Relaxed surfaces of Zr2AuN (P63/mmc)

Miller indices refer to the conventional cell with roughly a = 3.3 Å, c = 13.6 Å. A slab's termination, or an adsorbate's site, needn't be the most stable one. Unless it was free, the lattice is the bulk crystal's, which may come from another functional.

A (10-10) slab (8 Au, 8 N and 16 Zr atoms), relaxed in r2SCAN:
32
Lattice="3.2986 0 0 0 13.9972 0 0 0 27.3789" pbc="T T F"
Au 1.649 10.498 7.278
Zr 0 8.517 8.715
Zr 0 12.478 8.715
N 1.649 7.171 9.328
N 1.649 13.825 9.328
Zr 0 1.108 10.322
Zr 0 5.89 10.322
Au 0 10.498 10.715
Au 1.649 3.499 11.104
Zr 1.649 8.239 11.399
Zr 1.649 12.756 11.399
N 0 0.022 12.285
N 0 6.977 12.285
Zr 1.649 1.273 13.189
Zr 1.649 5.725 13.189
Au 1.649 10.498 13.328
Au 0 3.499 14.051
Zr 0 8.272 14.19
Zr 0 12.724 14.19
N 1.649 7.02 15.094
N 1.649 13.975 15.094
Zr 0 1.241 15.979
Zr 0 5.758 15.979
Au 0 10.498 16.275
Au 1.649 3.499 16.664
Zr 1.649 8.107 17.056
Zr 1.649 12.889 17.056
N 0 0.172 18.051
N 0 6.826 18.051
Zr 1.649 1.519 18.664
Zr 1.649 5.48 18.664
Au 0 3.499 20.101

A (0001) slab (2 Au, 2 N and 4 Zr atoms), relaxed in r2SCAN with the first 3 atoms held:
8
Lattice="3.2986 0 0 -1.6493 2.8567 0 0 0 26.7496" pbc="T T F"
Au 0 1.904 12.251
Zr 1.649 0.952 14.499
N 0 0 15.75
Zr 0 1.904 7.534
N 0 0 8.796
Zr 1.649 0.952 10.008
Zr 0 1.904 17.001
Au 1.649 0.952 19.108

A (10-11) slab (16 Au, 16 N and 32 Zr atoms), relaxed in r2SCAN:
64
Lattice="6.5972 0 0 1.6493 14.2857 0 0 0 26.1959" pbc="T T F"
Au 3.339 10.711 7.498
Au 6.557 10.711 7.497
N 6.597 0.122 7.879
Zr 1.648 8.497 8.499
Zr 4.947 8.514 8.536
Zr 1.608 0.997 8.771
Zr 4.99 1 8.774
N 3.301 7.062 8.872
N 6.594 7.061 8.877
Zr 1.648 12.632 8.997
Zr 4.948 12.48 9.202
Zr 1.655 5.621 9.582
Zr 4.943 5.624 9.58
Au 3.297 3.138 9.889
Au 6.601 3.131 9.971
N 3.273 13.66 10.254
N 6.622 13.663 10.254
Au 1.644 10.122 10.731
Au 4.952 10.08 10.856
Zr 3.292 7.733 11.12
Zr 6.603 7.726 11.122
Zr 3.298 0.417 11.451
Zr 6.597 0.438 11.498
N 1.649 6.297 11.722
N 4.949 6.298 11.716
Zr 3.284 12.13 11.92
Zr 6.611 12.134 11.92
Zr 3.3 4.877 12.349
Zr 6.596 4.866 12.357
Au 1.671 2.478 12.733
Au 4.925 2.478 12.736
N 1.65 13.133 13.106
N 4.947 13.154 13.09
Au 3.277 9.523 13.463
Au 6.62 9.523 13.46
Zr 1.648 7.123 13.846
Zr 4.949 7.135 13.838
Zr 3.313 14.156 14.276
Zr 6.583 14.152 14.276
N 3.299 5.704 14.474
N 6.597 5.702 14.48
Zr 1.649 11.584 14.745
Zr 4.948 11.563 14.698
Zr 1.656 4.267 15.076
Zr 4.942 4.275 15.074
Au 6.593 1.921 15.34
Au 3.304 1.879 15.465
N 3.324 12.626 15.942
N 6.572 12.624 15.942
Au 4.944 8.87 16.224
Au 1.651 8.863 16.307
Zr 3.293 6.379 16.614
Zr 6.602 6.377 16.616
Zr 1.649 13.806 16.994
Zr 4.949 13.654 17.199
N 1.646 4.939 17.324
N 4.951 4.939 17.319
Zr 3.34 11.003 17.425
Zr 6.555 11.001 17.422
Zr 3.3 3.504 17.697
Zr 6.598 3.486 17.66
N 4.948 11.879 18.316
Au 1.609 1.29 18.698
Au 4.988 1.29 18.699

A (20-21) slab (16 Au, 16 N and 32 Zr atoms), relaxed in r2SCAN with the first 28 atoms held:
64
Lattice="3.2986 0 0 1.6493 28.1397 0 0 0 28.2709" pbc="T T F"
Zr 1.649 26.121 11.763
Au 1.649 9.767 12.008
N 3.299 20.307 12.127
Au 3.299 2.708 12.245
Zr 1.649 14.493 12.491
Zr 3.299 7.434 12.728
N 3.299 27.27 12.837
Zr 1.649 18.965 12.947
Zr 3.299 11.906 13.184
Au 1.649 23.692 13.429
N 1.649 6.092 13.548
Au 3.299 16.633 13.666
Zr 3.299 0.279 13.912
Zr 3.299 21.359 14.148
N 1.649 13.055 14.258
Zr 3.299 4.75 14.368
Zr 3.299 25.831 14.605
Au 3.299 9.477 14.85
N 1.649 20.017 14.969
Au 1.649 2.418 15.087
Zr 3.299 14.203 15.333
Zr 1.649 7.144 15.569
N 1.649 26.98 15.679
Zr 3.299 18.675 15.789
Zr 1.649 11.616 16.026
Au 3.299 23.402 16.271
N 3.299 5.802 16.39
Au 1.649 16.343 16.508
Au 1.649 24.312 7.508
Zr 3.299 12.452 7.774
N 1.649 13.656 8.515
Zr 3.299 22.152 8.704
Zr 3.299 26.195 9.096
Au 3.299 10.015 9.195
N 1.649 20.76 9.2
Zr 3.299 14.741 9.683
N 1.649 27.467 9.876
Zr 1.649 7.741 10.017
Zr 3.299 19.395 10.086
Zr 1.649 12.184 10.366
N 3.299 6.382 10.634
Au 1.649 16.978 10.702
Au 3.299 23.956 10.841
Zr 1.649 0.457 11.037
N 3.299 13.353 11.432
Zr 1.649 21.635 11.366
Zr 1.649 5.083 11.563
Zr 3.299 28.103 16.691
Zr 1.649 20.976 16.989
Zr 1.649 4.455 17.143
N 3.299 12.8 17.183
Zr 1.649 25.634 17.463
Au 3.299 2.12 17.617
Au 1.649 8.823 17.814
N 3.299 19.649 17.917
Zr 1.649 14.005 18.034
Zr 3.299 6.544 18.52
Zr 1.649 18.275 18.478
N 3.299 26.782 18.61
N 1.649 5.214 19.366
Zr 1.649 28.042 19.383
Au 3.299 16.001 19.533
Zr 3.299 3.812 19.812
Au 1.649 1.689 21.046
